Relaxed structures from a DFT study of SiMe3(NMe2) adsorbed on Si(100)-(2×1), with one OH and one H on each dimer, and every OH on the same side of the row

They can include metastable forms and reference structures, such as a clean host or a free molecule. Learned potentials proposed many of the starting structures, and made any amorphous part.

A slab (C5H39NO4Si57), relaxed in r2SCAN+rVV10 with the first 32 atoms held:
106
Lattice="10.8715 0 0 0 10.8715 0 0 0 32" pbc="T T F"
H 0.806 0.806 5.006
H 6.239 0.804 5
H 1.912 1.912 5.006
H 7.35 1.914 5
H 3.524 3.524 5.006
H 8.957 3.522 5
H 4.63 4.63 5.006
H 10.068 4.632 5
H 0.804 6.239 5
H 6.242 6.242 5.006
H 7.348 7.348 5.006
H 1.914 7.35 5
H 3.522 8.957 5
H 8.959 8.959 5.006
H 4.632 10.068 5
H 10.066 10.066 5.006
Si 0 0 5.928
Si 5.436 0 5.928
Si 2.718 2.718 5.928
Si 8.154 2.718 5.928
Si 0 5.436 5.928
Si 5.436 5.436 5.928
Si 2.718 8.154 5.928
Si 8.154 8.154 5.928
Si 4.077 1.359 7.287
Si 9.513 1.359 7.287
Si 1.359 4.077 7.287
Si 6.795 4.077 7.287
Si 4.077 6.795 7.287
Si 9.513 6.795 7.287
Si 1.359 9.513 7.287
Si 6.795 9.513 7.287
Si 8.133 0.025 8.645
Si 5.464 2.707 8.643
Si 10.846 2.74 8.644
Si 8.162 5.412 8.645
Si 2.697 5.462 8.645
Si 0.03 8.14 8.643
Si 5.41 8.175 8.646
Si 2.735 10.838 8.64
Si 1.348 1.341 9.912
Si 4.091 4.095 9.923
Si 6.774 6.782 9.932
Si 9.525 9.525 9.922
Si 6.8 1.37 10.078
Si 9.5 4.074 10.075
Si 1.368 6.808 10.081
Si 4.067 9.503 10.084
Si 2.752 2.68 11.184
Si 8.186 8.122 11.203
Si 10.865 0.01 11.277
Si 5.411 5.455 11.302
Si 0 5.437 11.444
Si 5.436 0.002 11.451
Si 8.152 2.721 11.498
Si 2.726 8.146 11.515
Si 1.447 3.978 12.6
Si 6.879 9.422 12.631
Si 4.016 1.421 12.715
Si 9.453 6.85 12.721
Si 1.292 9.586 12.748
Si 9.575 1.308 12.787
Si 6.719 4.149 12.752
Si 4.12 6.729 12.846
Si 2.217 0.522 13.937
Si 0.539 2.268 13.935
Si 4.917 3.217 13.946
Si 7.656 5.946 13.948
Si 10.357 8.654 13.935
Si 8.616 10.334 13.917
Si 3.134 4.863 13.967
Si 5.982 7.699 13.954
H 2.603 0.188 15.341
H 5.272 2.824 15.347
H 10.681 8.287 15.348
O 2.383 5 15.424
H 8.036 5.597 15.352
O 7.966 10.595 15.443
O 0.215 2.841 15.462
O 5.699 8.291 15.489
H 0.809 3.575 15.69
H 6.277 9.031 15.719
H 2.417 7.925 15.84
H 8.486 0.263 16.046
H 2.837 5.297 16.296
C 2.584 8.332 16.841
H 3.597 8.736 16.864
H 1.888 9.165 16.973
H 0.317 5.935 17.1
H 5.253 5.085 17.191
H 4.957 6.827 17.154
C 4.755 5.912 17.71
N 3.315 5.654 17.779
H 3.568 3.581 18.001
C 0.506 6.445 18.048
Si 2.271 7.042 18.141
H 10.702 7.303 18.095
H 1.976 4.182 18.472
C 3.042 4.406 18.492
H 5.206 5.996 18.709
H 0.234 5.772 18.863
H 3.375 4.443 19.538
C 2.651 7.709 19.846
H 3.678 8.076 19.911
H 1.99 8.545 20.091
H 2.517 6.948 20.619

A slab (C5H39NO4Si57), relaxed in r2SCAN+rVV10 with the first 32 atoms held:
106
Lattice="10.8715 0 0 0 10.8715 0 0 0 32" pbc="T T F"
H 0.806 0.806 5.006
H 6.239 0.804 5
H 1.912 1.912 5.006
H 7.35 1.914 5
H 3.524 3.524 5.006
H 8.957 3.522 5
H 4.63 4.63 5.006
H 10.068 4.632 5
H 0.804 6.239 5
H 6.242 6.242 5.006
H 7.348 7.348 5.006
H 1.914 7.35 5
H 3.522 8.957 5
H 8.959 8.959 5.006
H 4.632 10.068 5
H 10.066 10.066 5.006
Si 0 0 5.928
Si 5.436 0 5.928
Si 2.718 2.718 5.928
Si 8.154 2.718 5.928
Si 0 5.436 5.928
Si 5.436 5.436 5.928
Si 2.718 8.154 5.928
Si 8.154 8.154 5.928
Si 4.077 1.359 7.287
Si 9.513 1.359 7.287
Si 1.359 4.077 7.287
Si 6.795 4.077 7.287
Si 4.077 6.795 7.287
Si 9.513 6.795 7.287
Si 1.359 9.513 7.287
Si 6.795 9.513 7.287
Si 8.129 0.021 8.644
Si 5.446 2.693 8.645
Si 10.851 2.743 8.646
Si 8.185 5.42 8.643
Si 2.693 5.456 8.646
Si 0.018 8.12 8.641
Si 5.415 8.179 8.644
Si 2.746 10.861 8.643
Si 1.374 1.377 9.926
Si 4.056 4.063 9.931
Si 6.81 6.807 9.919
Si 9.502 9.496 9.914
Si 6.784 1.356 10.076
Si 9.523 4.088 10.082
Si 1.349 6.783 10.083
Si 4.083 9.524 10.077
Si 5.472 5.402 11.198
Si 0.034 10.833 11.188
Si 2.694 2.737 11.303
Si 8.148 8.163 11.277
Si 8.156 2.717 11.447
Si 2.719 8.155 11.447
Si 5.436 0.003 11.499
Si 0.01 5.426 11.516
Si 9.601 1.26 12.608
Si 4.166 6.705 12.622
Si 6.737 4.131 12.721
Si 9.447 6.866 12.747
Si 1.299 9.569 12.716
Si 4.003 1.431 12.751
Si 6.86 9.461 12.789
Si 1.404 4.011 12.851
Si 2.202 0.493 13.941
Si 4.939 3.229 13.947
Si 3.27 4.986 13.949
Si 7.642 5.934 13.936
Si 5.899 7.613 13.914
Si 10.373 8.669 13.941
Si 8.696 10.417 13.941
Si 0.422 2.141 13.972
H 2.56 0.095 15.341
H 7.967 5.569 15.35
H 10.757 8.322 15.344
O 10.567 2.278 15.443
H 5.32 2.882 15.352
O 5.239 7.868 15.437
O 8.369 0.116 15.468
O 3.002 5.597 15.48
H 8.96 0.85 15.701
H 3.585 6.338 15.697
H 10.406 5.042 16.03
H 5.765 8.383 16.055
H 0.214 2.507 16.298
H 0.963 5.8 16.733
H 2.707 2.226 16.873
H 2.444 3.97 17.013
C 10.828 5.443 16.956
H 10.222 6.306 17.246
C 2.292 3.013 17.512
N 0.866 2.767 17.739
H 8.666 3.044 17.667
H 1.126 0.687 17.82
Si 10.785 4.157 18.297
C 0.661 1.483 18.409
H 10.469 1.262 18.492
H 2.862 3.012 18.452
C 9.039 3.558 18.556
H 8.384 4.415 18.733
H 1.106 1.461 19.414
H 8.936 2.887 19.411
H 1.648 5.196 19.741
C 0.63 4.827 19.889
H 0.032 5.66 20.264
H 0.66 4.065 20.672

A slab (C5H39NO4Si57), relaxed in r2SCAN+rVV10 with the first 32 atoms held:
106
Lattice="10.8715 0 0 0 10.8715 0 0 0 32" pbc="T T F"
H 0.806 0.806 5.006
H 6.239 0.804 5
H 1.912 1.912 5.006
H 7.35 1.914 5
H 3.524 3.524 5.006
H 8.957 3.522 5
H 4.63 4.63 5.006
H 10.068 4.632 5
H 0.804 6.239 5
H 6.242 6.242 5.006
H 7.348 7.348 5.006
H 1.914 7.35 5
H 3.522 8.957 5
H 8.959 8.959 5.006
H 4.632 10.068 5
H 10.066 10.066 5.006
Si 0 0 5.928
Si 5.436 0 5.928
Si 2.718 2.718 5.928
Si 8.154 2.718 5.928
Si 0 5.436 5.928
Si 5.436 5.436 5.928
Si 2.718 8.154 5.928
Si 8.154 8.154 5.928
Si 4.077 1.359 7.287
Si 9.513 1.359 7.287
Si 1.359 4.077 7.287
Si 6.795 4.077 7.287
Si 4.077 6.795 7.287
Si 9.513 6.795 7.287
Si 1.359 9.513 7.287
Si 6.795 9.513 7.287
Si 8.133 0.025 8.645
Si 5.464 2.707 8.643
Si 10.846 2.739 8.644
Si 8.163 5.411 8.644
Si 2.697 5.461 8.645
Si 0.031 8.139 8.643
Si 5.411 8.174 8.646
Si 2.736 10.838 8.64
Si 1.348 1.341 9.913
Si 4.092 4.095 9.925
Si 6.775 6.781 9.931
Si 9.527 9.524 9.921
Si 6.801 1.37 10.077
Si 9.501 4.074 10.075
Si 1.369 6.806 10.082
Si 4.068 9.502 10.083
Si 2.753 2.678 11.186
Si 8.189 8.12 11.2
Si 10.866 0.009 11.277
Si 5.412 5.455 11.302
Si 5.437 0.001 11.449
Si 0.001 5.435 11.445
Si 8.153 2.72 11.498
Si 2.727 8.144 11.515
Si 1.447 3.976 12.602
Si 6.882 9.421 12.626
Si 4.017 1.417 12.716
Si 9.454 6.849 12.721
Si 1.293 9.584 12.748
Si 9.577 1.307 12.789
Si 6.721 4.148 12.751
Si 4.122 6.729 12.847
Si 2.219 0.517 13.939
Si 0.541 2.264 13.937
Si 4.919 3.213 13.943
Si 7.657 5.946 13.947
Si 10.36 8.651 13.936
Si 8.617 10.331 13.916
Si 3.137 4.86 13.966
Si 5.985 7.701 13.952
H 2.603 0.175 15.343
H 5.274 2.82 15.344
O 2.397 4.997 15.429
H 8.037 5.597 15.352
H 10.685 8.285 15.35
O 7.961 10.588 15.44
O 0.218 2.837 15.464
O 5.71 8.303 15.484
H 0.812 3.571 15.693
H 6.291 9.044 15.707
H 2.36 7.841 15.927
H 8.485 0.241 16.052
H 2.887 5.253 16.294
H 3.65 8.629 16.833
C 2.635 8.239 16.909
H 5.351 5.014 17.024
H 5.057 6.756 17.083
H 1.967 9.079 17.119
H 0.417 5.821 17.322
C 4.888 5.817 17.609
N 3.454 5.556 17.757
H 3.726 3.479 17.895
Si 2.437 6.934 18.218
C 0.674 6.327 18.257
C 3.225 4.284 18.442
H 10.87 7.18 18.36
H 2.16 4.056 18.475
H 5.4 5.857 18.58
H 0.469 5.646 19.085
H 3.617 4.288 19.469
C 2.95 7.585 19.895
H 3.982 7.941 19.885
H 2.317 8.424 20.195
H 2.866 6.819 20.669

A slab (C5H39NO4Si57), relaxed in r2SCAN+rVV10 with the first 32 atoms held:
106
Lattice="10.8715 0 0 0 10.8715 0 0 0 32" pbc="T T F"
H 0.806 0.806 5.006
H 6.239 0.804 5
H 1.912 1.912 5.006
H 7.35 1.914 5
H 3.524 3.524 5.006
H 8.957 3.522 5
H 4.63 4.63 5.006
H 10.068 4.632 5
H 0.804 6.239 5
H 6.242 6.242 5.006
H 7.348 7.348 5.006
H 1.914 7.35 5
H 3.522 8.957 5
H 8.959 8.959 5.006
H 4.632 10.068 5
H 10.066 10.066 5.006
Si 0 0 5.928
Si 5.436 0 5.928
Si 2.718 2.718 5.928
Si 8.154 2.718 5.928
Si 0 5.436 5.928
Si 5.436 5.436 5.928
Si 2.718 8.154 5.928
Si 8.154 8.154 5.928
Si 4.077 1.359 7.287
Si 9.513 1.359 7.287
Si 1.359 4.077 7.287
Si 6.795 4.077 7.287
Si 4.077 6.795 7.287
Si 9.513 6.795 7.287
Si 1.359 9.513 7.287
Si 6.795 9.513 7.287
Si 8.132 0.025 8.645
Si 5.463 2.703 8.643
Si 10.847 2.74 8.643
Si 8.167 5.412 8.644
Si 2.696 5.46 8.644
Si 0.027 8.138 8.644
Si 5.412 8.175 8.645
Si 2.737 10.842 8.642
Si 1.35 1.347 9.915
Si 4.088 4.088 9.922
Si 6.781 6.786 9.929
Si 9.521 9.522 9.923
Si 6.8 1.367 10.079
Si 9.504 4.074 10.077
Si 1.365 6.803 10.08
Si 4.072 9.506 10.082
Si 2.745 2.686 11.2
Si 8.18 8.128 11.216
Si 10.868 0.006 11.268
Si 5.421 5.446 11.28
Si 5.439 0 11.459
Si 8.156 2.718 11.495
Si 0.002 5.434 11.454
Si 2.726 8.146 11.501
Si 1.446 3.985 12.634
Si 4.016 1.42 12.719
Si 6.722 4.148 12.743
Si 9.454 6.852 12.727
Si 6.878 9.427 12.661
Si 1.294 9.583 12.737
Si 9.58 1.3 12.777
Si 4.128 6.721 12.804
Si 2.22 0.51 13.94
Si 0.535 2.252 13.941
Si 4.922 3.218 13.94
Si 7.653 5.946 13.945
Si 5.96 7.683 13.948
Si 10.37 8.652 13.939
Si 8.63 10.337 13.932
Si 3.154 4.887 13.969
H 2.595 0.151 15.343
H 5.298 2.811 15.33
H 8.028 5.589 15.349
H 10.721 8.288 15.347
O 2.47 5.114 15.446
O 0.172 2.788 15.477
O 5.588 8.213 15.486
O 8.013 10.632 15.461
H 0.72 3.541 15.739
H 6.147 8.939 15.79
H 8.555 0.304 16.04
H 3.037 5.293 16.276
H 2.913 2.671 16.822
H 5.565 5.998 16.764
H 3.863 7.568 17.229
H 5.412 4.308 17.272
H 0.776 5.047 17.64
C 5.196 5.338 17.555
N 3.754 5.53 17.724
H 4.23 2.325 17.944
C 3.191 2.654 17.878
C 3.449 6.934 18.017
H 2.37 7.085 18.05
H 2.577 1.893 18.366
H 5.755 5.575 18.471
C 1.091 4.758 18.645
Si 2.903 4.31 18.683
H 0.486 3.901 18.95
H 3.879 7.26 18.975
H 0.855 5.583 19.319
C 3.536 4.294 20.443
H 4.597 4.037 20.485
H 3.407 5.265 20.926
H 2.997 3.556 21.042

A slab (C5H39NO4Si57), relaxed in r2SCAN+rVV10 with the first 32 atoms held:
106
Lattice="10.8715 0 0 0 10.8715 0 0 0 32" pbc="T T F"
H 0.806 0.806 5.006
H 6.239 0.804 5
H 1.912 1.912 5.006
H 7.35 1.914 5
H 3.524 3.524 5.006
H 8.957 3.522 5
H 4.63 4.63 5.006
H 10.068 4.632 5
H 0.804 6.239 5
H 6.242 6.242 5.006
H 7.348 7.348 5.006
H 1.914 7.35 5
H 3.522 8.957 5
H 8.959 8.959 5.006
H 4.632 10.068 5
H 10.066 10.066 5.006
Si 0 0 5.928
Si 5.436 0 5.928
Si 2.718 2.718 5.928
Si 8.154 2.718 5.928
Si 0 5.436 5.928
Si 5.436 5.436 5.928
Si 2.718 8.154 5.928
Si 8.154 8.154 5.928
Si 4.077 1.359 7.287
Si 9.513 1.359 7.287
Si 1.359 4.077 7.287
Si 6.795 4.077 7.287
Si 4.077 6.795 7.287
Si 9.513 6.795 7.287
Si 1.359 9.513 7.287
Si 6.795 9.513 7.287
Si 8.131 0.02 8.644
Si 5.454 2.692 8.645
Si 10.85 2.742 8.642
Si 8.179 5.418 8.643
Si 2.693 5.458 8.643
Si 0.018 8.129 8.645
Si 5.414 8.178 8.643
Si 2.744 10.854 8.644
Si 1.364 1.368 9.922
Si 4.066 4.07 9.921
Si 6.799 6.802 9.919
Si 9.505 9.506 9.926
Si 6.791 1.351 10.08
Si 9.517 4.079 10.078
Si 1.357 6.792 10.08
Si 4.084 9.519 10.08
Si 5.452 5.416 11.216
Si 0.022 10.854 11.221
Si 2.716 2.718 11.265
Si 8.147 8.153 11.263
Si 8.16 2.708 11.461
Si 0.007 5.43 11.487
Si 2.725 8.155 11.464
Si 5.442 10.865 11.496
Si 9.597 1.271 12.682
Si 4.009 1.426 12.74
Si 6.729 4.129 12.708
Si 4.157 6.709 12.678
Si 9.45 6.861 12.729
Si 1.302 9.579 12.721
Si 1.425 4.009 12.769
Si 6.861 9.437 12.776
Si 2.213 0.501 13.948
Si 4.94 3.223 13.941
Si 7.654 5.915 13.921
Si 10.384 8.655 13.93
Si 0.476 2.194 13.957
Si 3.241 4.951 13.95
Si 5.921 7.604 13.951
Si 8.679 10.38 13.951
H 2.58 0.127 15.348
H 5.321 2.866 15.341
H 7.996 5.51 15.316
H 10.768 8.268 15.322
O 10.768 2.506 15.488
O 2.824 5.442 15.486
O 5.327 7.874 15.489
O 8.245 10.855 15.487
H 3.369 6.161 15.827
H 8.797 0.682 15.858
H 0.163 3.33 15.911
H 10.629 5.757 15.947
H 5.962 8.211 16.132
H 8.37 8.074 16.382
H 2.133 8.426 16.657
H 0.385 10.193 16.751
C 10.492 5.537 17.009
H 9.704 4.784 17.111
H 0.553 5.11 17.388
H 7.604 6.879 17.449
C 8.326 7.699 17.409
H 1.912 6.969 17.637
C 1.718 8.041 17.601
N 0.3 8.312 17.691
C 0.005 9.725 17.673
H 9.801 9.9 17.709
Si 10.003 7.073 17.971
H 7.956 8.505 18.047
H 2.276 8.516 18.421
H 0.469 10.253 18.518
C 9.87 6.587 19.776
H 9.135 5.792 19.925
H 10.828 6.226 20.157
H 9.57 7.438 20.392
